Relaxed structures: P63/mmc BaNiO3(11-20) on I4/mmm Sr4As2O(001)

1 cell of BaNiO3(11-20) on 2 of Sr4As2O(001), with [0001] along [010]; the film is strained by +1.6% and −0.5% in the plane and +0.1% along its normal. The learned potential PET-MAD placed the film on the substrate, for up to three pairs of terminations. DFT then relaxed up to 6 Å on each side of the interface, with the rest of the substrate held and the rest of the film rigid, and the same atoms of each slab alone.

The interface (12 As, 16 Ba, 16 Ni, 54 O and 24 Sr atoms), relaxed in r2SCAN+rVV10:
122
Lattice="4.8388 0 0 0 9.6777 0 0 0 60.48" pbc="T T F"
Sr 0.001 0.007 7.521
Sr 0.001 4.846 7.521
As 2.416 2.415 8.055
As 2.416 7.254 8.055
O 0 4.838 10.125
O 0 9.676 10.125
Sr 2.418 0 10.251
Sr 4.836 2.42 10.254
Sr 2.418 4.838 10.251
Sr 4.836 7.259 10.254
As 2.419 2.419 12.51
As 2.419 7.258 12.51
Sr 0 0 13.12
Sr 0 4.839 13.12
Sr 2.419 2.419 15.622
Sr 2.419 7.258 15.622
As 0 0 16.232
As 0 4.839 16.232
Sr 2.419 0 18.446
Sr 0 2.419 18.446
O 2.419 2.419 18.446
Sr 2.419 4.839 18.446
Sr 0 7.258 18.446
O 2.419 7.258 18.446
As 0 0 20.661
As 0 4.839 20.661
Sr 2.419 2.419 21.271
Sr 2.419 7.258 21.271
Sr 0 0 23.773
Sr 0 4.839 23.773
As 2.419 2.419 24.383
As 2.419 7.258 24.383
O 4.81 9.668 26.277
Sr 4.792 2.413 26.378
O 0.065 4.861 26.393
Sr 2.484 4.955 26.523
Sr 2.396 9.548 26.539
Sr 0.033 7.292 26.831
As 2.187 2.315 28.489
As 2.592 7.286 29.056
Sr 0.727 4.73 29.622
Sr 4.432 0.834 29.703
O 2.026 1.572 30.218
O 4.125 3.292 30.792
O 1.648 4.043 31.857
Ni 2.897 2.598 31.982
O 4.131 1.121 32.086
Ni 0.441 2.637 32.087
Ba 1.68 9.149 32.243
Ba 3.68 5.727 32.314
O 1.691 1.869 33.207
O 3.895 3.441 33.45
O 1.389 6.731 33.588
O 3.803 8.175 33.605
Ba 3.937 1.07 34.876
Ba 1.459 4.159 34.851
O 3.803 6.039 34.907
Ni 0.18 7.463 34.867
Ni 2.597 7.461 34.881
O 1.388 8.893 34.871
O 1.381 6.744 36.099
O 3.812 8.187 36.106
O 1.504 1.91 36.44
O 3.924 3.326 36.44
O 3.923 1.189 37.69
Ni 0.296 2.618 37.688
Ni 2.714 2.618 37.688
O 1.506 4.047 37.686
Ba 3.924 5.842 37.688
Ba 1.505 9.072 37.687
O 1.504 1.908 38.935
O 3.925 3.328 38.936
O 1.504 6.748 39.249
O 3.924 8.165 39.25
Ba 3.924 1.003 40.498
Ba 1.505 4.233 40.496
O 3.923 6.028 40.499
Ni 0.296 7.457 40.497
Ni 2.714 7.456 40.497
O 1.506 8.886 40.495
O 1.504 6.747 41.745
O 3.925 8.167 41.745
O 1.504 1.91 42.059
O 3.924 3.326 42.059
O 3.923 1.189 43.309
Ni 0.296 2.618 43.307
Ni 2.714 2.618 43.307
O 1.506 4.047 43.305
Ba 3.924 5.842 43.307
Ba 1.505 9.072 43.306
O 1.504 1.908 44.554
O 3.925 3.328 44.555
O 1.504 6.748 44.868
O 3.924 8.165 44.868
Ba 3.924 1.003 46.117
Ba 1.505 4.233 46.115
O 3.923 6.028 46.118
Ni 0.296 7.457 46.116
Ni 2.714 7.456 46.116
O 1.506 8.886 46.114
O 1.504 6.747 47.364
O 3.925 8.167 47.364
O 1.508 1.915 47.789
O 3.927 3.32 47.789
Ba 3.916 5.879 48.907
Ba 1.508 9.033 48.906
O 3.925 1.181 49.019
Ni 0.297 2.618 49.037
Ni 2.716 2.618 49.038
O 1.508 4.055 49.016
O 1.506 1.908 50.308
O 3.928 3.328 50.307
O 1.492 6.72 50.426
O 3.91 8.191 50.429
Ba 3.928 0.747 51.644
Ba 1.491 4.491 51.648
O 3.909 6.003 51.68
Ni 0.28 7.457 51.72
Ni 2.698 7.457 51.72
O 1.491 8.912 51.677
O 1.487 6.749 52.889
O 3.908 8.164 52.889

The strained slab of P63/mmc BaNiO3(11-20) alone (16 Ba, 16 Ni and 48 O atoms), relaxed in r2SCAN+rVV10:
80
Lattice="4.8388 0 0 0 9.6777 0 0 0 35.84" pbc="T T F"
O 1.374 1.92 6.965
O 3.793 3.319 6.965
Ni 0.164 2.615 8.134
Ni 2.583 2.625 8.134
O 3.789 1.17 8.167
O 1.369 4.07 8.167
Ba 3.908 5.58 8.184
Ba 1.488 9.338 8.185
O 1.371 1.88 9.428
O 3.791 3.36 9.427
O 1.757 6.756 9.571
O 4.177 8.161 9.571
O 4.175 6.033 10.843
Ni 0.543 7.457 10.826
Ni 2.963 7.461 10.826
O 1.756 8.884 10.842
Ba 3.917 1.052 10.899
Ba 1.499 4.189 10.899
O 1.759 6.757 12.068
O 4.178 8.16 12.067
O 1.496 1.912 12.462
O 3.916 3.328 12.462
O 3.914 1.191 13.712
Ni 0.287 2.62 13.71
Ni 2.705 2.62 13.71
O 1.498 4.049 13.708
Ba 3.916 5.844 13.71
Ba 1.496 9.074 13.709
O 1.495 1.91 14.957
O 3.916 3.33 14.958
O 1.496 6.75 15.271
O 3.916 8.167 15.272
Ba 3.916 1.005 16.52
Ba 1.496 4.235 16.518
O 3.914 6.03 16.521
Ni 0.287 7.459 16.519
Ni 2.705 7.458 16.519
O 1.498 8.888 16.517
O 1.495 6.749 17.767
O 3.916 8.169 17.767
O 1.496 1.912 18.081
O 3.916 3.328 18.081
O 3.914 1.191 19.331
Ni 0.287 2.62 19.329
Ni 2.705 2.62 19.329
O 1.498 4.049 19.327
Ba 3.916 5.844 19.329
Ba 1.496 9.074 19.328
O 1.495 1.91 20.576
O 3.916 3.33 20.577
O 1.496 6.75 20.89
O 3.916 8.167 20.89
Ba 3.916 1.005 22.139
Ba 1.496 4.235 22.137
O 3.914 6.03 22.14
Ni 0.287 7.459 22.138
Ni 2.705 7.458 22.138
O 1.498 8.888 22.136
O 1.495 6.749 23.386
O 3.916 8.169 23.386
O 1.499 1.917 23.811
O 3.918 3.322 23.811
Ba 3.907 5.881 24.929
Ba 1.499 9.035 24.928
O 3.917 1.183 25.041
O 1.499 4.058 25.038
Ni 0.288 2.62 25.059
Ni 2.707 2.62 25.06
O 1.497 1.91 26.33
O 3.919 3.33 26.329
O 1.483 6.722 26.448
O 3.902 8.194 26.451
Ba 3.919 0.749 27.666
Ba 1.482 4.493 27.67
O 3.9 6.005 27.702
Ni 0.271 7.459 27.742
Ni 2.689 7.459 27.742
O 1.482 8.914 27.699
O 1.478 6.751 28.911
O 3.899 8.166 28.911
